Relaxed structures from a DFT study of hexafluorobutadiene adsorbed on α-quartz SiO2(0001) with 9.7 geminal silanols per nm²

They can include metastable forms and reference structures, such as a clean host or a free molecule. Learned potentials proposed many of the starting structures, and made any amorphous part.

A slab (C4F6H28O84Si35), relaxed in r2SCAN+rVV10 with the first 56 atoms held:
157
Lattice="12.8783 0 0 -6.4392 11.153 0 0 0 30" pbc="T T F"
O 4.898 0.035 5
H 0.004 0.703 5.009
O 0.299 1.628 5
H 8.283 2.296 5.009
O 8.578 3.221 5
H 3.683 3.89 5.009
O 3.978 4.815 5
H -0.916 5.483 5.009
O -0.621 6.408 5
H 7.363 7.076 5.009
O 7.658 8.001 5
H 2.764 8.669 5.009
O 3.058 9.595 5
H -1.836 10.263 5.009
H 6.634 0.006 5.192
H 2.035 1.599 5.192
H 10.314 3.192 5.192
H 5.714 4.786 5.192
H 1.115 6.379 5.192
H -3.485 7.972 5.192
H 4.794 9.565 5.192
O 7.541 0.274 5.441
O 2.942 1.867 5.441
O -1.658 3.46 5.441
O 6.621 5.053 5.441
O 2.022 6.647 5.441
O -2.578 8.24 5.441
O 5.701 9.833 5.441
Si 4.106 0.968 6.098
Si -0.493 2.562 6.098
Si 7.786 4.155 6.098
Si 3.187 5.748 6.098
Si -1.413 7.341 6.098
Si 6.866 8.935 6.098
Si 2.267 10.528 6.098
O 9.677 0.513 6.697
O 5.077 2.107 6.697
O 0.478 3.7 6.697
O 8.757 5.293 6.697
O 4.157 6.887 6.697
O -0.442 8.48 6.697
O -5.042 10.073 6.697
O -0.869 1.538 7.291
O 7.41 3.131 7.291
O 2.81 4.724 7.291
O -1.789 6.317 7.291
O 6.49 7.911 7.291
O 1.891 9.504 7.291
O -2.709 11.097 7.291
Si 10.744 0.739 7.89
Si 6.144 2.333 7.89
Si 1.545 3.926 7.89
Si -3.054 5.519 7.89
Si 5.224 7.113 7.89
Si 0.625 8.706 7.89
Si -3.974 10.299 7.89
O 6.615 0.914 8.489
O 2.018 2.507 8.486
O 10.296 4.098 8.484
O 5.695 5.692 8.484
O 1.097 7.287 8.488
O -3.497 8.881 8.486
O 4.779 10.47 8.478
O 10.067 1.571 9.097
O 5.464 3.168 9.095
O 0.867 4.763 9.096
O 9.147 6.355 9.095
O 4.543 7.945 9.095
O -0.053 9.542 9.096
O -4.652 11.135 9.094
Si 1.75 1.476 9.701
Si 10.026 3.066 9.697
Si 5.426 4.662 9.698
Si 0.83 6.256 9.704
Si -3.769 7.849 9.699
Si 4.503 9.441 9.692
Si -0.093 11.035 9.703
O 4.895 0.088 10.383
O 0.298 1.685 10.377
O 8.571 3.27 10.369
O 3.977 4.87 10.381
O -0.619 6.468 10.387
O 7.654 8.06 10.367
O 3.049 9.653 10.361
O 7.488 0.119 10.823
O 2.894 1.714 10.818
O -1.712 3.304 10.818
O 6.572 4.901 10.813
O 1.975 6.493 10.821
O -2.629 8.083 10.822
O 5.641 9.678 10.814
Si 4.188 1.03 11.492
Si -0.412 2.627 11.485
Si 7.869 4.217 11.476
Si 3.27 5.81 11.491
Si -1.332 7.407 11.496
Si 6.944 9.002 11.473
Si 2.351 10.59 11.48
O 9.863 0.529 11.985
O 5.26 2.121 12
O 0.654 3.724 11.99
O 8.946 5.309 11.97
O 4.34 6.902 12
O -0.269 8.504 12.009
O -4.873 10.11 11.967
O 3.727 0.205 12.803
O -0.861 1.798 12.798
O 7.421 3.398 12.794
O 2.816 4.98 12.802
O -1.786 6.574 12.805
O 6.504 8.172 12.788
O 1.913 9.752 12.79
Si 10.77 0.887 13.281
Si 6.177 2.488 13.287
Si 1.565 4.076 13.286
Si -3.033 5.657 13.274
Si 5.259 7.268 13.286
Si 0.661 8.859 13.29
Si -3.964 10.446 13.269
O 6.927 1.246 14.001
O 2.302 2.822 13.994
O -2.294 4.407 13.986
O 6.006 6.021 13.998
O 1.391 7.602 13.999
O -3.239 9.179 13.963
O 5.084 10.793 13.987
H -3.669 8.319 14.134
H 0.581 0.002 14.231
H 6.528 0.372 14.192
H 1.888 1.959 14.189
H 10.174 3.541 14.18
H 5.599 5.152 14.189
H 0.979 6.736 14.189
H 4.679 9.926 14.189
O 1.54 0.172 14.289
H 8.887 1.582 14.283
O 9.842 1.776 14.291
H 4.303 3.193 14.293
O 5.256 3.391 14.293
H -0.311 4.778 14.295
O 0.643 4.973 14.296
H 7.946 6.348 14.261
O 8.902 6.541 14.28
H 3.385 7.971 14.292
O 4.339 8.165 14.298
O -0.221 9.789 14.303
H -1.157 9.559 14.418
F 7.228 8.647 15.745
F -2.114 6.474 16.592
F -1.849 9.143 16.691
C -5.309 9.471 16.714
C -3.107 7.241 16.969
C -3.037 8.571 17.002
F 6.589 10.274 17.034
F 8.705 6.553 17.287
C -4.115 9.469 17.304
F -3.878 10.405 18.246

A slab (C4F6H28O84Si35), relaxed in r2SCAN+rVV10 with the first 56 atoms held:
157
Lattice="12.8783 0 0 -6.4392 11.153 0 0 0 30" pbc="T T F"
O 4.898 0.035 5
H 0.004 0.703 5.009
O 0.299 1.628 5
H 8.283 2.296 5.009
O 8.578 3.221 5
H 3.683 3.89 5.009
O 3.978 4.815 5
H -0.916 5.483 5.009
O -0.621 6.408 5
H 7.363 7.076 5.009
O 7.658 8.001 5
H 2.764 8.669 5.009
O 3.058 9.595 5
H -1.836 10.263 5.009
H 6.634 0.006 5.192
H 2.035 1.599 5.192
H 10.314 3.192 5.192
H 5.714 4.786 5.192
H 1.115 6.379 5.192
H -3.485 7.972 5.192
H 4.794 9.565 5.192
O 7.541 0.274 5.441
O 2.942 1.867 5.441
O -1.658 3.46 5.441
O 6.621 5.053 5.441
O 2.022 6.647 5.441
O -2.578 8.24 5.441
O 5.701 9.833 5.441
Si 4.106 0.968 6.098
Si -0.493 2.562 6.098
Si 7.786 4.155 6.098
Si 3.187 5.748 6.098
Si -1.413 7.341 6.098
Si 6.866 8.935 6.098
Si 2.267 10.528 6.098
O 9.677 0.513 6.697
O 5.077 2.107 6.697
O 0.478 3.7 6.697
O 8.757 5.293 6.697
O 4.157 6.887 6.697
O -0.442 8.48 6.697
O -5.042 10.073 6.697
O -0.869 1.538 7.291
O 7.41 3.131 7.291
O 2.81 4.724 7.291
O -1.789 6.317 7.291
O 6.49 7.911 7.291
O 1.891 9.504 7.291
O -2.709 11.097 7.291
Si 10.744 0.739 7.89
Si 6.144 2.333 7.89
Si 1.545 3.926 7.89
Si -3.054 5.519 7.89
Si 5.224 7.113 7.89
Si 0.625 8.706 7.89
Si -3.974 10.299 7.89
O 6.618 0.914 8.486
O 2.018 2.507 8.487
O 10.295 4.098 8.485
O 5.696 5.693 8.484
O 1.094 7.286 8.488
O -3.499 8.88 8.485
O 4.778 10.47 8.478
O 10.067 1.571 9.097
O 5.465 3.167 9.095
O 0.866 4.763 9.095
O 9.147 6.354 9.095
O 4.542 7.945 9.094
O -0.052 9.542 9.096
O -4.652 11.135 9.095
Si 1.749 1.475 9.701
Si 10.026 3.066 9.699
Si 5.427 4.662 9.698
Si 0.827 6.256 9.704
Si -3.771 7.848 9.698
Si 4.502 9.441 9.692
Si -0.091 11.036 9.701
O 4.897 0.092 10.378
O 0.298 1.683 10.378
O 8.572 3.269 10.373
O 3.977 4.87 10.379
O -0.62 6.468 10.39
O 7.65 8.054 10.365
O 3.05 9.654 10.364
O 7.489 0.122 10.822
O 2.893 1.713 10.819
O -1.709 3.304 10.818
O 6.572 4.899 10.815
O 1.974 6.494 10.819
O -2.632 8.085 10.821
O 5.642 9.679 10.812
Si 4.19 1.031 11.489
Si -0.411 2.626 11.485
Si 7.869 4.216 11.48
Si 3.27 5.812 11.488
Si -1.335 7.409 11.497
Si 6.944 9 11.47
Si 2.351 10.592 11.482
O 9.863 0.53 11.988
O 5.258 2.124 12.001
O 0.658 3.723 11.988
O 8.944 5.308 11.977
O 4.34 6.906 11.995
O -0.273 8.508 12.009
O -4.867 10.102 11.96
O 3.733 0.199 12.798
O -0.861 1.8 12.8
O 7.418 3.396 12.798
O 2.818 4.984 12.801
O -1.792 6.581 12.808
O 6.502 8.175 12.788
O 1.908 9.756 12.791
Si 10.77 0.891 13.284
Si 6.173 2.488 13.291
Si 1.568 4.079 13.283
Si -3.04 5.666 13.282
Si 5.256 7.27 13.283
Si 0.657 8.86 13.29
Si -3.961 10.444 13.26
O 6.921 1.245 14.004
O 2.306 2.827 13.995
O -2.299 4.422 14.001
O 6.004 6.023 13.995
O 1.393 7.603 13.994
O -3.242 9.181 13.968
O 5.078 10.796 13.995
H -3.661 8.313 14.13
H 6.52 0.373 14.201
H 1.894 1.96 14.176
H 10.172 3.553 14.19
H 5.595 5.156 14.191
H 7.932 6.349 14.239
H 0.982 6.736 14.184
H 4.672 9.928 14.191
O 1.547 0.19 14.266
H 8.888 1.588 14.287
O 9.842 1.784 14.292
H 4.299 3.191 14.3
O 5.252 3.392 14.297
H -0.309 4.78 14.291
O 0.644 4.976 14.292
O 8.886 6.551 14.279
H 3.378 7.969 14.286
O 4.332 8.165 14.295
O -0.228 9.78 14.31
H -5.846 11.138 14.26
H -1.17 9.565 14.405
F 7.158 8.754 15.767
F 3.052 1.036 16.651
C 7.822 8.136 16.722
F -2.035 9.873 16.712
F 7.263 6.999 17.043
C -3.354 9.892 17.02
C -3.972 11.072 17.002
F 1.205 0.093 17.304
C -3.96 8.622 17.302
F -3.347 7.853 18.226

A slab (C4F6H28O84Si35), relaxed in r2SCAN+rVV10 with the first 56 atoms held:
157
Lattice="12.8783 0 0 -6.4392 11.153 0 0 0 30" pbc="T T F"
O 4.898 0.035 5
H 0.004 0.703 5.009
O 0.299 1.628 5
H 8.283 2.296 5.009
O 8.578 3.221 5
H 3.683 3.89 5.009
O 3.978 4.815 5
H -0.916 5.483 5.009
O -0.621 6.408 5
H 7.363 7.076 5.009
O 7.658 8.001 5
H 2.764 8.669 5.009
O 3.058 9.595 5
H -1.836 10.263 5.009
H 6.634 0.006 5.192
H 2.035 1.599 5.192
H 10.314 3.192 5.192
H 5.714 4.786 5.192
H 1.115 6.379 5.192
H -3.485 7.972 5.192
H 4.794 9.565 5.192
O 7.541 0.274 5.441
O 2.942 1.867 5.441
O -1.658 3.46 5.441
O 6.621 5.053 5.441
O 2.022 6.647 5.441
O -2.578 8.24 5.441
O 5.701 9.833 5.441
Si 4.106 0.968 6.098
Si -0.493 2.562 6.098
Si 7.786 4.155 6.098
Si 3.187 5.748 6.098
Si -1.413 7.341 6.098
Si 6.866 8.935 6.098
Si 2.267 10.528 6.098
O 9.677 0.513 6.697
O 5.077 2.107 6.697
O 0.478 3.7 6.697
O 8.757 5.293 6.697
O 4.157 6.887 6.697
O -0.442 8.48 6.697
O -5.042 10.073 6.697
O -0.869 1.538 7.291
O 7.41 3.131 7.291
O 2.81 4.724 7.291
O -1.789 6.317 7.291
O 6.49 7.911 7.291
O 1.891 9.504 7.291
O -2.709 11.097 7.291
Si 10.744 0.739 7.89
Si 6.144 2.333 7.89
Si 1.545 3.926 7.89
Si -3.054 5.519 7.89
Si 5.224 7.113 7.89
Si 0.625 8.706 7.89
Si -3.974 10.299 7.89
O 6.622 0.914 8.482
O 2.017 2.505 8.483
O 10.295 4.099 8.486
O 5.696 5.693 8.486
O 1.097 7.286 8.485
O -3.503 8.879 8.485
O 4.778 10.472 8.485
O 10.066 1.574 9.096
O 5.466 3.167 9.096
O 0.867 4.76 9.096
O 9.145 6.354 9.095
O 4.545 7.948 9.095
O -0.051 9.542 9.095
O -4.651 11.134 9.096
Si 1.749 1.476 9.699
Si 10.027 3.068 9.701
Si 5.429 4.662 9.701
Si 0.828 6.254 9.699
Si -3.772 7.848 9.699
Si 4.507 9.442 9.699
Si -0.087 11.037 9.697
O 4.899 0.097 10.369
O 0.299 1.685 10.378
O 8.575 3.273 10.379
O 3.977 4.87 10.379
O -0.626 6.46 10.374
O 7.655 8.055 10.378
O 3.056 9.651 10.375
O 7.493 0.122 10.818
O 2.893 1.717 10.815
O -1.708 3.305 10.819
O 6.573 4.899 10.818
O 1.97 6.491 10.818
O -2.629 8.085 10.817
O 5.65 9.677 10.818
Si 4.191 1.035 11.48
Si -0.409 2.627 11.487
Si 7.87 4.218 11.487
Si 3.268 5.813 11.486
Si -1.331 7.403 11.482
Si 6.945 8.995 11.486
Si 2.351 10.594 11.485
O 9.862 0.533 11.992
O 5.258 2.128 11.995
O 0.658 3.724 11.992
O 8.943 5.311 11.988
O 4.335 6.91 11.99
O -0.258 8.498 11.98
O -4.866 10.092 11.992
O 3.739 0.195 12.784
O -0.857 1.799 12.8
O 7.417 3.393 12.802
O 2.818 4.987 12.801
O -1.779 6.58 12.799
O 6.496 8.169 12.8
O 1.898 9.765 12.797
Si 10.773 0.891 13.286
Si 6.168 2.486 13.289
Si 1.568 4.082 13.287
Si -3.03 5.675 13.285
Si 5.245 7.265 13.286
Si 0.649 8.857 13.276
Si -3.946 10.446 13.278
O 6.911 1.236 13.998
O 2.31 2.83 13.996
O -2.289 4.426 13.999
O 5.983 6.014 13.996
O 1.388 7.613 13.996
O -3.2 9.201 13.994
O 5.079 10.795 13.995
H 6.494 0.374 14.193
H 1.896 1.966 14.188
H 10.18 3.559 14.192
H 5.574 5.147 14.189
H 0.977 6.749 14.198
H -3.604 8.333 14.201
H -1.25 9.579 14.222
H 4.669 9.928 14.188
O 1.575 0.187 14.299
H 8.895 1.59 14.29
O 9.848 1.787 14.295
H 4.293 3.178 14.302
O 5.245 3.383 14.298
H -0.308 4.783 14.296
O 0.646 4.979 14.297
H 7.97 6.379 14.288
O 8.923 6.578 14.283
H 3.37 7.97 14.29
O 4.323 8.166 14.293
O -0.291 9.751 14.277
H -5.819 11.146 14.293
F 4.24 0.581 15.708
C 3.407 0.34 16.701
F -0.198 8.141 16.807
F -2.885 8.02 16.855
F 2.675 1.384 16.984
C -2.256 9.19 17.101
C -0.923 9.193 17.092
F -0.189 10.247 17.345
C -3.097 10.329 17.345
F -4.036 10.193 18.304

A slab (C4F6H28O84Si35), relaxed in r2SCAN+rVV10 with the first 56 atoms held:
157
Lattice="12.8783 0 0 -6.4392 11.153 0 0 0 30" pbc="T T F"
O 4.898 0.035 5
H 0.004 0.703 5.009
O 0.299 1.628 5
H 8.283 2.296 5.009
O 8.578 3.221 5
H 3.683 3.89 5.009
O 3.978 4.815 5
H -0.916 5.483 5.009
O -0.621 6.408 5
H 7.363 7.076 5.009
O 7.658 8.001 5
H 2.764 8.669 5.009
O 3.058 9.595 5
H -1.836 10.263 5.009
H 6.634 0.006 5.192
H 2.035 1.599 5.192
H 10.314 3.192 5.192
H 5.714 4.786 5.192
H 1.115 6.379 5.192
H -3.485 7.972 5.192
H 4.794 9.565 5.192
O 7.541 0.274 5.441
O 2.942 1.867 5.441
O -1.658 3.46 5.441
O 6.621 5.053 5.441
O 2.022 6.647 5.441
O -2.578 8.24 5.441
O 5.701 9.833 5.441
Si 4.106 0.968 6.098
Si -0.493 2.562 6.098
Si 7.786 4.155 6.098
Si 3.187 5.748 6.098
Si -1.413 7.341 6.098
Si 6.866 8.935 6.098
Si 2.267 10.528 6.098
O 9.677 0.513 6.697
O 5.077 2.107 6.697
O 0.478 3.7 6.697
O 8.757 5.293 6.697
O 4.157 6.887 6.697
O -0.442 8.48 6.697
O -5.042 10.073 6.697
O -0.869 1.538 7.291
O 7.41 3.131 7.291
O 2.81 4.724 7.291
O -1.789 6.317 7.291
O 6.49 7.911 7.291
O 1.891 9.504 7.291
O -2.709 11.097 7.291
Si 10.744 0.739 7.89
Si 6.144 2.333 7.89
Si 1.545 3.926 7.89
Si -3.054 5.519 7.89
Si 5.224 7.113 7.89
Si 0.625 8.706 7.89
Si -3.974 10.299 7.89
O 6.619 0.914 8.485
O 2.017 2.503 8.478
O 10.297 4.1 8.487
O 5.697 5.694 8.487
O 1.096 7.285 8.485
O -3.502 8.879 8.484
O 4.775 10.473 8.489
O 10.067 1.575 9.096
O 5.466 3.169 9.095
O 0.869 4.758 9.097
O 9.145 6.354 9.095
O 4.545 7.95 9.095
O -0.052 9.541 9.095
O -4.656 11.132 9.094
Si 1.743 1.475 9.692
Si 10.028 3.069 9.701
Si 5.43 4.662 9.701
Si 0.828 6.253 9.699
Si -3.771 7.848 9.699
Si 4.508 9.443 9.705
Si -0.091 11.035 9.698
O 4.892 0.088 10.367
O 0.291 1.686 10.365
O 8.577 3.278 10.38
O 3.978 4.87 10.378
O -0.626 6.456 10.373
O 7.658 8.056 10.38
O 3.06 9.654 10.391
O 7.488 0.118 10.821
O 2.884 1.712 10.811
O -1.708 3.307 10.821
O 6.574 4.9 10.819
O 1.971 6.491 10.818
O -2.626 8.086 10.815
O 5.655 9.679 10.82
Si 4.184 1.034 11.471
Si -0.408 2.624 11.482
Si 7.87 4.218 11.49
Si 3.269 5.812 11.485
Si -1.329 7.402 11.48
Si 6.951 8.998 11.489
Si 2.346 10.595 11.497
O 9.848 0.54 12.008
O 5.252 2.137 11.961
O 0.666 3.715 11.988
O 8.938 5.31 12.001
O 4.338 6.909 11.988
O -0.254 8.494 11.977
O -4.857 10.091 11.997
O 3.743 0.21 12.789
O -0.85 1.789 12.792
O 7.412 3.387 12.799
O 2.82 4.986 12.8
O -1.779 6.582 12.798
O 6.499 8.168 12.801
O 1.888 9.767 12.808
Si 10.778 0.891 13.29
Si 6.159 2.476 13.261
Si 1.573 4.075 13.284
Si -3.024 5.673 13.291
Si 5.248 7.263 13.284
Si 0.643 8.85 13.281
Si -3.941 10.456 13.284
O 6.882 1.211 13.963
O 2.321 2.828 13.995
O -2.276 4.429 14.003
O 5.985 6.011 13.995
O 1.385 7.605 13.997
O -3.19 9.207 13.992
O 5.075 10.787 13.992
H 6.461 0.345 14.128
H 1.914 1.96 14.191
H 10.201 3.558 14.201
H 5.572 5.145 14.18
H 0.977 6.737 14.189
H -3.598 8.341 14.19
H -1.264 9.53 14.237
H 4.664 9.92 14.183
H 0.622 -0.001 14.289
O 1.576 0.194 14.299
O 9.893 1.81 14.312
H 4.274 3.165 14.264
O 5.228 3.368 14.272
H -0.309 4.772 14.287
O 0.646 4.968 14.292
H 7.982 6.376 14.302
O 8.934 6.576 14.298
H 3.371 7.965 14.29
O 4.324 8.161 14.292
O -0.31 9.732 14.281
H 8.951 1.593 14.405
F 4.422 0.749 15.77
F 6.76 4.185 16.646
C 5.081 0.135 16.731
F 8.106 1.865 16.718
C 6.787 1.889 17.023
C 6.172 3.069 17
F -1.92 10.153 17.055
C 6.177 0.622 17.312
F 4.91 3.248 17.301
F 0.345 11.01 18.244
